Relaxed surfaces of Ru5Al6 (Immm)

Miller indices refer to the conventional cell with roughly a = 4.2 Å, b = 6.1 Å, c = 12.6 Å. A slab's termination, or an adsorbate's site, needn't be the most stable one. Unless it was free, the lattice is the bulk crystal's, which may come from another functional.

A (011) slab (12 Al and 10 Ru atoms), relaxed in r2SCAN:
22
Lattice="4.1769 0 0 2.0884 6.9244 0 0 0 24.3336" pbc="T T F"
Al 4.177 3.952 7.328
Ru 4.177 6.405 7.729
Al 2.088 1.96 8.185
Ru 2.088 4.527 8.456
Al 4.177 0.061 9.07
Ru 4.177 2.57 9.371
Al 4.177 5.127 9.916
Ru 2.088 0.735 10.421
Al 2.088 3.244 10.697
Ru 2.088 5.664 11.318
Al 4.177 1.375 11.687
Al 4.177 6.459 12.646
Ru 2.088 2.171 13.016
Al 2.088 4.59 13.636
Ru 4.177 0.175 13.913
Al 4.177 2.707 14.418
Ru 4.177 5.265 14.962
Al 2.088 0.849 15.263
Ru 2.088 3.308 15.878
Al 2.088 5.875 16.149
Ru 4.177 1.43 16.605
Al 4.177 3.883 17.005

A (011) slab with F added as an adsorbate (24 Al, 1 F and 20 Ru atoms), relaxed in r2SCAN with the first 22 atoms held:
45
Lattice="2.0884 6.9244 0 -8.3538 0 0 0 0 24.3336" pbc="T T F"
Al -4.177 3.952 6.078
Al 0 3.952 6.078
Ru -4.177 6.405 6.479
Ru 0 6.405 6.479
Al -6.265 1.96 6.935
Al -2.088 1.96 6.935
Ru -6.265 4.527 7.206
Ru -2.088 4.527 7.206
Al -4.177 0.061 7.82
Al 0 0.061 7.82
Ru -4.177 2.57 8.121
Ru 0 2.57 8.121
Al -4.177 5.127 8.666
Al 0 5.127 8.666
Ru -6.265 0.735 9.171
Ru -2.088 0.735 9.171
Al -6.265 3.244 9.447
Al -2.088 3.244 9.447
Ru -6.265 5.664 10.068
Ru -2.088 5.664 10.068
Al -4.177 1.375 10.437
Al 0 1.375 10.437
Al -4.174 6.449 11.403
Al -0.004 6.456 11.393
Ru -6.268 2.166 11.762
Ru -2.087 2.175 11.761
Al -6.257 4.587 12.39
Al -2.1 4.599 12.394
Ru -4.178 0.186 12.671
Ru -0.002 0.166 12.657
Al -4.178 2.749 13.131
Al -0.002 2.715 13.156
Ru -0.005 5.259 13.713
Ru -4.175 5.27 13.763
Al -6.272 0.838 13.997
Al -2.084 0.84 13.992
Ru -6.245 3.285 14.629
Ru -2.116 3.291 14.632
Al -6.282 5.871 14.892
Al -2.076 5.899 14.912
Ru -0.004 1.438 15.325
Ru -4.174 1.494 15.312
Al -0.002 3.877 15.747
Al -4.183 4.017 15.936
F -4.177 4.586 17.5

A (011) slab with F added as an adsorbate (24 Al, 1 F and 20 Ru atoms), relaxed in r2SCAN with the first 22 atoms held:
45
Lattice="2.0884 6.9244 0 -8.3538 0 0 0 0 24.3336" pbc="T T F"
Al -4.177 3.952 6.078
Al 0 3.952 6.078
Ru -4.177 6.405 6.479
Ru 0 6.405 6.479
Al -6.265 1.96 6.935
Al -2.088 1.96 6.935
Ru -6.265 4.527 7.206
Ru -2.088 4.527 7.206
Al -4.177 0.061 7.82
Al 0 0.061 7.82
Ru -4.177 2.57 8.121
Ru 0 2.57 8.121
Al -4.177 5.127 8.666
Al 0 5.127 8.666
Ru -6.265 0.735 9.171
Ru -2.088 0.735 9.171
Al -6.265 3.244 9.447
Al -2.088 3.244 9.447
Ru -6.265 5.664 10.068
Ru -2.088 5.664 10.068
Al -4.177 1.375 10.437
Al 0 1.375 10.437
Al -4.187 6.466 11.394
Al 0.01 6.47 11.393
Ru -6.262 2.16 11.764
Ru -2.093 2.159 11.766
Al -6.264 4.583 12.369
Al -2.092 4.578 12.366
Ru -4.178 0.156 12.657
Ru 0 0.169 12.717
Al 0 2.723 13.113
Al -4.179 2.685 13.176
Ru -4.182 5.236 13.695
Ru 0.006 5.266 13.687
Al -6.261 0.824 14.016
Al -2.094 0.844 14.024
Ru -6.305 3.285 14.617
Ru -2.056 3.304 14.605
Al -6.259 5.788 14.945
Al -2.093 5.853 14.89
Ru -4.186 1.394 15.352
Ru 0.009 1.52 15.383
Al -4.172 3.84 15.718
Al -0.012 3.939 15.751
F -6.254 6.59 16.515

A (123) slab (30 Al and 25 Ru atoms), relaxed in r2SCAN:
55
Lattice="7.2325 0 0 0.0881 10.2929 0 0 0 22.9079" pbc="T T F"
Ru 4.843 6.824 7.194
Ru 7.236 10.23 7.245
Al 2.306 0.806 7.289
Al 7.228 2.511 7.298
Ru 2.383 3.386 7.278
Ru 7.194 5.086 7.316
Al 2.407 5.954 7.322
Al 7.255 7.653 7.287
Ru 2.434 8.527 7.272
Al 4.855 9.331 7.288
Al 4.699 4.358 7.447
Al 5.962 0.759 9.348
Al 3.545 2.505 9.337
Ru 5.951 3.342 9.318
Al 3.617 7.606 9.302
Al 1.195 9.364 9.331
Ru 3.63 10.212 9.296
Ru 1.149 1.629 9.387
Al 1.2 4.213 9.361
Al 5.982 5.935 9.369
Ru 1.223 6.789 9.414
Ru 5.998 8.473 9.384
Al 2.334 0.736 11.421
Ru 4.724 1.608 11.426
Al 4.734 4.168 11.44
Ru 4.688 6.762 11.442
Al 4.787 9.34 11.428
Al 7.138 2.448 11.467
Ru 2.32 3.308 11.454
Ru 7.148 5.008 11.482
Al 2.306 5.881 11.487
Al 7.174 7.569 11.48
Ru 7.273 10.148 11.466
Al 5.89 0.681 13.539
Al 3.44 2.404 13.547
Ru 3.491 4.987 13.521
Ru 5.962 8.436 13.524
Ru 3.505 10.121 13.494
Ru 5.921 3.275 13.59
Al 1.095 4.111 13.571
Al 5.911 5.858 13.56
Ru 1.098 6.697 13.611
Al 3.533 7.545 13.577
Al 1.111 9.303 13.605
Al 7.173 2.258 15.461
Al 2.233 0.663 15.586
Ru 4.678 1.531 15.592
Ru 2.257 3.23 15.63
Al 4.645 4.105 15.61
Al 2.334 5.81 15.619
Al 7.105 7.578 15.62
Ru 2.294 8.383 15.635
Al 4.705 9.257 15.621
Ru 4.725 6.679 15.663
Ru 7.117 10.085 15.714

A (123) slab with F added as an adsorbate (30 Al, 1 F and 25 Ru atoms), relaxed in r2SCAN with the first 33 atoms held:
56
Lattice="7.2325 0 0 0.0881 10.2929 0 0 0 22.9079" pbc="T T F"
Ru 4.843 6.824 5.944
Al 2.306 0.806 6.039
Al 7.228 2.511 6.048
Ru 2.383 3.386 6.028
Al 7.255 7.653 6.037
Ru 2.434 8.527 6.022
Al 4.855 9.331 6.038
Ru 7.236 10.23 5.995
Ru 7.194 5.086 6.066
Al 2.407 5.954 6.072
Al 4.699 4.358 6.197
Ru 3.63 10.212 8.046
Al 5.962 0.759 8.098
Ru 1.149 1.629 8.137
Al 3.545 2.505 8.087
Ru 5.951 3.342 8.068
Al 1.2 4.213 8.111
Al 5.982 5.935 8.119
Al 3.617 7.606 8.052
Ru 5.998 8.473 8.134
Al 1.195 9.364 8.081
Ru 1.223 6.789 8.164
Al 2.334 0.736 10.171
Ru 4.724 1.608 10.176
Al 7.138 2.448 10.217
Ru 2.32 3.308 10.204
Al 4.734 4.168 10.19
Ru 7.148 5.008 10.232
Al 2.306 5.881 10.237
Ru 4.688 6.762 10.192
Al 7.174 7.569 10.23
Al 4.787 9.34 10.178
Ru 7.273 10.148 10.216
Ru 3.496 10.121 12.233
Al 5.89 0.684 12.283
Al 3.439 2.406 12.292
Ru 5.925 3.273 12.337
Al 1.095 4.119 12.311
Ru 3.518 4.985 12.323
Al 5.911 5.866 12.332
Ru 1.093 6.695 12.349
Al 3.543 7.537 12.335
Ru 5.959 8.444 12.265
Al 1.112 9.293 12.356
Al 7.122 2.263 14.218
Al 2.214 0.65 14.347
Ru 4.646 1.48 14.331
Al 2.31 5.813 14.348
Ru 2.211 3.214 14.362
Al 4.635 3.994 14.423
Al 7.14 7.623 14.355
Ru 2.333 8.383 14.375
Al 4.725 9.251 14.355
Ru 4.749 6.753 14.474
Ru 7.114 10.103 14.452
F 5.311 4.971 15.7

A (123) slab with F added as an adsorbate (30 Al, 1 F and 25 Ru atoms), relaxed in r2SCAN with the first 33 atoms held:
56
Lattice="7.2325 0 0 0.0881 10.2929 0 0 0 22.9079" pbc="T T F"
Ru 4.843 6.824 5.944
Al 2.306 0.806 6.039
Al 7.228 2.511 6.048
Ru 2.383 3.386 6.028
Al 7.255 7.653 6.037
Ru 2.434 8.527 6.022
Al 4.855 9.331 6.038
Ru 7.236 10.23 5.995
Ru 7.194 5.086 6.066
Al 2.407 5.954 6.072
Al 4.699 4.358 6.197
Ru 3.63 10.212 8.046
Al 5.962 0.759 8.098
Ru 1.149 1.629 8.137
Al 3.545 2.505 8.087
Ru 5.951 3.342 8.068
Al 1.2 4.213 8.111
Al 5.982 5.935 8.119
Al 3.617 7.606 8.052
Ru 5.998 8.473 8.134
Al 1.195 9.364 8.081
Ru 1.223 6.789 8.164
Al 2.334 0.736 10.171
Ru 4.724 1.608 10.176
Al 7.138 2.448 10.217
Ru 2.32 3.308 10.204
Al 4.734 4.168 10.19
Ru 7.148 5.008 10.232
Al 2.306 5.881 10.237
Ru 4.688 6.762 10.192
Al 7.174 7.569 10.23
Al 4.787 9.34 10.178
Ru 7.273 10.148 10.216
Ru 3.524 10.126 12.245
Al 5.896 0.678 12.295
Al 3.456 2.412 12.29
Al 1.09 4.122 12.312
Ru 3.473 5.001 12.284
Al 5.907 5.857 12.323
Al 3.548 7.56 12.28
Ru 5.983 8.424 12.296
Al 1.12 9.328 12.324
Ru 5.928 3.279 12.359
Ru 1.118 6.735 12.351
Al 7.161 2.218 14.229
Al 2.248 0.682 14.318
Ru 2.344 8.442 14.321
Ru 4.685 1.539 14.352
Ru 2.24 3.202 14.354
Al 4.607 4.122 14.367
Al 2.186 5.768 14.416
Ru 4.607 6.707 14.399
Al 7.091 7.459 14.423
Al 4.757 9.284 14.372
Ru 7.173 10.016 14.465
F 0.816 6.324 15.585

A (123) slab with F added as an adsorbate (30 Al, 1 F and 25 Ru atoms), relaxed in r2SCAN with the first 33 atoms held:
56
Lattice="7.2325 0 0 0.0881 10.2929 0 0 0 22.9079" pbc="T T F"
Ru 4.843 6.824 5.944
Al 2.306 0.806 6.039
Al 7.228 2.511 6.048
Ru 2.383 3.386 6.028
Al 7.255 7.653 6.037
Ru 2.434 8.527 6.022
Al 4.855 9.331 6.038
Ru 7.236 10.23 5.995
Ru 7.194 5.086 6.066
Al 2.407 5.954 6.072
Al 4.699 4.358 6.197
Ru 3.63 10.212 8.046
Al 5.962 0.759 8.098
Ru 1.149 1.629 8.137
Al 3.545 2.505 8.087
Ru 5.951 3.342 8.068
Al 1.2 4.213 8.111
Al 5.982 5.935 8.119
Al 3.617 7.606 8.052
Ru 5.998 8.473 8.134
Al 1.195 9.364 8.081
Ru 1.223 6.789 8.164
Al 2.334 0.736 10.171
Ru 4.724 1.608 10.176
Al 7.138 2.448 10.217
Ru 2.32 3.308 10.204
Al 4.734 4.168 10.19
Ru 7.148 5.008 10.232
Al 2.306 5.881 10.237
Ru 4.688 6.762 10.192
Al 7.174 7.569 10.23
Al 4.787 9.34 10.178
Ru 7.273 10.148 10.216
Ru 3.504 10.116 12.241
Al 5.873 0.676 12.297
Al 3.431 2.397 12.287
Ru 5.906 3.269 12.339
Al 1.087 4.116 12.322
Ru 3.496 4.982 12.287
Al 5.916 5.86 12.322
Al 3.538 7.539 12.319
Ru 5.967 8.441 12.272
Ru 1.105 6.706 12.36
Al 1.103 9.307 12.361
Al 7.211 2.236 14.135
Al 2.226 0.644 14.321
Ru 4.626 1.531 14.33
Ru 2.27 3.212 14.352
Al 4.715 4.187 14.42
Al 2.341 5.8 14.37
Ru 4.714 6.738 14.407
Al 7.11 7.575 14.368
Ru 2.302 8.375 14.384
Al 4.713 9.301 14.362
Ru 7.129 10.085 14.47
F 5.335 3.286 15.793

A (001) slab (12 Al and 10 Ru atoms), relaxed in r2SCAN with the first 11 atoms held:
22
Lattice="4.1769 0 0 0 6.0139 0 0 0 24.8841" pbc="T T F"
Al 0 1.575 6.036
Ru 2.088 3.007 5.96
Al 0 4.439 6.036
Ru 0 0 7.945
Al 2.088 1.523 8.027
Al 2.088 4.49 8.027
Ru 0 3.007 8.093
Ru 2.088 0 10.116
Al 0 1.492 10.116
Al 0 4.521 10.116
Ru 2.088 3.007 10.187
Ru 0 0 12.205
Al 2.088 1.49 12.206
Al 2.088 4.524 12.206
Ru 2.088 0 14.258
Al 0 1.47 14.295
Ru 2.088 3.007 14.251
Al 0 4.544 14.295
Ru 0 3.007 16.312
Ru 0 0 16.426
Al 2.088 1.493 16.352
Al 2.088 4.521 16.352

A (001) slab with F added as an adsorbate (24 Al, 1 F and 20 Ru atoms), relaxed in r2SCAN with the first 22 atoms held:
45
Lattice="4.1769 6.0139 0 -4.1769 6.0139 0 0 0 24.8841" pbc="T T F"
Ru 0 0 5.967
Al -2.088 4.518 6.042
Al 2.088 4.518 6.042
Ru 0 6.014 5.967
Al -2.088 7.51 6.042
Al 2.088 7.51 6.042
Ru 0 3.007 6.081
Ru 0 9.021 6.081
Al 0 1.47 8.097
Ru -2.088 3.007 8.149
Ru 2.088 3.007 8.149
Al 0 4.543 8.097
Ru -2.088 6.014 8.129
Ru 2.088 6.014 8.129
Al 0 7.484 8.097
Al 0 10.557 8.097
Ru 0 0 10.187
Al -2.088 4.538 10.187
Al 2.088 4.538 10.187
Ru 0 6.014 10.187
Al -2.088 7.49 10.187
Al 2.088 7.49 10.187
Ru -2.088 3.007 12.204
Ru 2.088 3.007 12.204
Al 0 4.495 12.214
Al 0 7.532 12.214
Al 0 1.484 12.29
Ru -2.096 6.014 12.277
Ru 2.096 6.014 12.277
Al 0 10.543 12.289
Ru 0 3.031 14.302
Ru 0 6.014 14.314
Ru 0 8.997 14.302
Al -2.093 4.489 14.364
Al 2.093 4.489 14.364
Al -2.093 7.538 14.364
Al 2.093 7.538 14.364
Ru 0 0 14.471
Al 0 1.603 16.359
Ru -2.088 3.007 16.418
Ru 2.088 3.007 16.418
Al 0 4.555 16.37
Al 0 7.473 16.37
Al 0 10.424 16.36
F 0 6.014 17.536

A (001) slab with F added as an adsorbate (24 Al, 1 F and 20 Ru atoms), relaxed in r2SCAN with the first 22 atoms held:
45
Lattice="4.1769 6.0139 0 -4.1769 6.0139 0 0 0 24.8841" pbc="T T F"
Ru 0 0 5.967
Al -2.088 4.518 6.042
Al 2.088 4.518 6.042
Ru 0 6.014 5.967
Al -2.088 7.51 6.042
Al 2.088 7.51 6.042
Ru 0 3.007 6.081
Ru 0 9.021 6.081
Al 0 1.47 8.097
Ru -2.088 3.007 8.149
Ru 2.088 3.007 8.149
Al 0 4.543 8.097
Ru -2.088 6.014 8.129
Ru 2.088 6.014 8.129
Al 0 7.484 8.097
Al 0 10.557 8.097
Ru 0 0 10.187
Al -2.088 4.538 10.187
Al 2.088 4.538 10.187
Ru 0 6.014 10.187
Al -2.088 7.49 10.187
Al 2.088 7.49 10.187
Ru -2.073 3.011 12.207
Ru 2.077 3.007 12.202
Ru 2.089 6.019 12.25
Al 0.003 1.479 12.288
Al -0.001 4.536 12.297
Ru -2.086 6.017 12.302
Al -0.001 7.505 12.267
Al 0.002 10.552 12.271
Al 2.092 4.496 14.287
Al 2.088 7.544 14.311
Ru 0.004 9.033 14.292
Ru -0.001 2.992 14.359
Al -2.091 4.498 14.369
Al -2.085 7.541 14.371
Ru 0.035 6.024 14.466
Ru 4.148 6.021 14.477
Al -0.22 4.456 16.341
Al 0.25 10.467 16.349
Al 0.291 1.535 16.439
Ru 2.138 3.258 16.437
Al -0.224 7.596 16.353
Ru 2.037 8.82 16.446
F -0.766 1.569 17.818
